Relaxed structures: Sb3Se4

One point defect at a time was put into Sb3Se4: Se vacancy (3-fold site); Se vacancy (6-fold site); Sb vacancy (site 1 of 2). The perfect cell has 49 atoms. Its lattice was held, and the atoms relaxed.

A neutral Se vacancy (3-fold site) in Sb3Se4 (R-3m), 49-atom cell, relaxed in r2SCAN+D3(BJ):
{"group": "R3", "cell": {"a": 11.109, "c": 37.171}, "sites": [["Sb", "3a", 0, 0, 0.2792], ["Sb", "3a", 0, 0, 0.4274], ["Sb", "3a", 0, 0, 0.8557], ["Sb", "9b", 0.0446, 0.8087, 0.9578], ["Sb", "9b", 0.0453, 0.814, 0.0963], ["Sb", "9b", 0.0544, 0.809, 0.5229], ["Sb", "9b", 0.1349, 0.4327, 0.8603], ["Sb", "9b", 0.1397, 0.4254, 0.4296], ["Sb", "9b", 0.1455, 0.4295, 0.283], ["Se", "3a", 0, 0, 0.1408], ["Se", "3a", 0, 0, 0.5701], ["Se", "3a", 0, 0, 0.7266], ["Se", "9b", 0.0404, 0.8068, 0.6557], ["Se", "9b", 0.0436, 0.8023, 0.8139], ["Se", "9b", 0.044, 0.7872, 0.2362], ["Se", "9b", 0.0605, 0.8237, 0.3916], ["Se", "9b", 0.1371, 0.4297, 0.5643], ["Se", "9b", 0.1395, 0.4156, 0.1474], ["Se", "9b", 0.1431, 0.4324, 0.7242], ["Se", "9b", 0.161, 0.4343, 0.9868]]}

A neutral Se vacancy (3-fold site) in Sb3Se4 (R-3m), 49-atom cell, relaxed in rVV10:
{"group": "R3", "cell": {"a": 11.334, "c": 37.573}, "sites": [["Sb", "3a", 0, 0, 0.1434], ["Sb", "3a", 0, 0, 0.5741], ["Sb", "3a", 0, 0, 0.7151], ["Sb", "9b", 0.038, 0.2345, 0.8078], ["Sb", "9b", 0.0457, 0.2386, 0.3809], ["Sb", "9b", 0.0474, 0.239, 0.2389], ["Sb", "9b", 0.1418, 0.7174, 0.143], ["Sb", "9b", 0.1444, 0.7117, 0.5719], ["Sb", "9b", 0.1514, 0.711, 0.7086], ["Se", "3a", 0, 0, 0.2768], ["Se", "3a", 0, 0, 0.4318], ["Se", "3a", 0, 0, 0.8557], ["Se", "9b", 0.0447, 0.232, 0.944], ["Se", "9b", 0.0476, 0.2402, 0.1006], ["Se", "9b", 0.048, 0.2407, 0.5203], ["Se", "9b", 0.055, 0.2405, 0.6766], ["Se", "9b", 0.1352, 0.7111, 0.4314], ["Se", "9b", 0.1398, 0.7152, 0.0096], ["Se", "9b", 0.1411, 0.7118, 0.8538], ["Se", "9b", 0.1473, 0.719, 0.2772]]}

A neutral Se vacancy (6-fold site) in Sb3Se4 (R-3m), 49-atom cell, relaxed in r2SCAN+D3(BJ):
48
Lattice="-2.0993 -10.9085 0 -8.3974 7.2723 0 -2.0993 6.0603 -12.3905" pbc="T T T"
Sb -6.328 -1.254 -12.318
Sb -4.195 2.377 -12.349
Sb -10.507 5.975 -12.298
Sb -6.352 6.042 -12.312
Se -2.242 3.624 -10.825
Se -10.551 3.698 -10.788
Se -8.316 -0.065 -10.715
Se -4.212 -0.011 -10.733
Se -6.207 3.659 -10.656
Se -8.276 7.242 -10.732
Se -6.335 -3.554 -10.577
Sb -4.202 4.705 -8.961
Sb -8.443 4.954 -9.006
Sb -6.449 1.058 -8.938
Sb -6.273 8.326 -8.905
Sb -4.223 -2.449 -8.804
Sb -10.524 1.193 -8.83
Sb -2.101 1.276 -8.806
Se -8.498 2.366 -7.55
Se -4.115 -4.826 -7.456
Se -4.144 2.385 -7.481
Se -6.364 6.002 -7.514
Se -10.422 6.192 -7.463
Se -6.259 -1.242 -7.415
Se -8.473 9.793 -7.423
Se -6.41 -3.952 -4.93
Se -2.109 -3.616 -4.888
Se -6.339 3.511 -4.915
Se -4.233 -7.371 -4.842
Se -4.164 -0.008 -4.8
Se -8.37 0.159 -4.842
Se -8.353 7.146 -4.85
Sb -4.15 4.721 -3.555
Sb -4.111 -2.377 -3.506
Sb -6.392 1.211 -3.479
Sb -8.428 4.799 -3.519
Sb -8.374 -2.935 -3.378
Sb -10.289 1.228 -3.35
Sb -2.168 1.292 -3.308
Se -2.186 -1.351 -1.683
Se -4.292 -4.909 -1.58
Se -10.434 -1.218 -1.556
Se -8.467 2.396 -1.612
Se -6.245 -1.265 -1.483
Se -4.103 2.334 -1.528
Sb -6.313 5.772 -1.441
Sb -6.289 -3.722 -0.011
Sb -8.384 7.159 -0.045

A neutral Se vacancy (6-fold site) in Sb3Se4 (R-3m), 49-atom cell, relaxed in rVV10:
48
Lattice="-2.142 -11.13 0 -8.5678 7.42 0 -2.142 6.1833 -12.5244" pbc="T T T"
Sb -6.478 -1.3 -12.472
Sb -4.239 2.431 -12.48
Sb -10.687 6.172 -12.467
Sb -6.479 6.184 -12.463
Sb -10.675 13.495 -12.514
Se -8.56 7.347 -10.867
Se -8.494 0.005 -10.824
Se -4.281 -0.034 -10.828
Se -10.738 3.715 -10.832
Se -6.342 3.738 -10.757
Se -2.234 3.687 -10.832
Se -4.377 7.451 -10.757
Sb -6.538 1.155 -8.976
Sb -4.243 4.828 -8.994
Sb -8.555 5.01 -8.988
Sb -4.273 -2.513 -8.859
Sb -10.698 1.215 -8.865
Sb -2.153 1.26 -8.853
Sb -6.42 8.572 -8.909
Se -4.212 -4.977 -7.457
Se -6.469 -1.278 -7.457
Se -4.242 2.434 -7.474
Se -8.607 2.452 -7.501
Se -10.715 6.195 -7.463
Se -6.46 6.184 -7.481
Se -8.597 9.903 -7.422
Se -6.423 3.654 -5.065
Se -4.265 -7.51 -4.997
Se -6.424 -3.837 -4.999
Se -2.181 -3.743 -5.015
Se -4.343 -0.024 -4.979
Se -8.551 0.089 -4.98
Se -8.554 7.311 -4.978
Sb -4.218 4.831 -3.651
Sb -8.596 4.888 -3.654
Sb -4.289 -2.518 -3.59
Sb -6.501 1.186 -3.594
Sb -10.557 1.2 -3.474
Sb -2.226 1.266 -3.455
Sb -8.601 -2.868 -3.401
Se -2.145 -8.705 -1.626
Se -4.33 -4.978 -1.607
Se -6.421 -1.266 -1.598
Se -2.136 -1.299 -1.621
Se -8.64 2.412 -1.612
Se -4.193 2.413 -1.614
Sb -6.431 5.904 -1.506
Sb -6.438 -3.816 -0.002

A neutral Sb vacancy (site 1 of 2) in Sb3Se4 (R-3m), 49-atom cell, relaxed in r2SCAN+D3(BJ):
{"group": "R-3", "cell": {"a": 11.109, "c": 37.171}, "sites": [["Sb", "6c", 0, 0, 0.4269], ["Sb", "18f", 0.0372, 0.797, 0.2421], ["Sb", "18f", 0.043, 0.806, 0.0941], ["Sb", "18f", 0.0511, 0.8096, 0.6667], ["Se", "6c", 0, 0, 0.1319], ["Se", "6c", 0, 0, 0.29], ["Se", "18f", 0.0492, 0.8114, 0.3769], ["Se", "18f", 0.0499, 0.8047, 0.7972], ["Se", "18f", 0.0503, 0.8049, 0.9575], ["Se", "18f", 0.0524, 0.8101, 0.536]]}

A neutral Sb vacancy (site 1 of 2) in Sb3Se4 (R-3m), 49-atom cell, relaxed in rVV10:
{"group": "R-3", "cell": {"a": 11.334, "c": 37.573}, "sites": [["Sb", "6c", 0, 0, 0.4296], ["Sb", "18f", 0.0382, 0.2376, 0.2401], ["Sb", "18f", 0.0442, 0.2374, 0.096], ["Sb", "18f", 0.0516, 0.2442, 0.6666], ["Se", "6c", 0, 0, 0.1344], ["Se", "6c", 0, 0, 0.289], ["Se", "18f", 0.0477, 0.2385, 0.3772], ["Se", "18f", 0.0485, 0.2411, 0.7997], ["Se", "18f", 0.0496, 0.244, 0.9564], ["Se", "18f", 0.0519, 0.241, 0.5333]]}
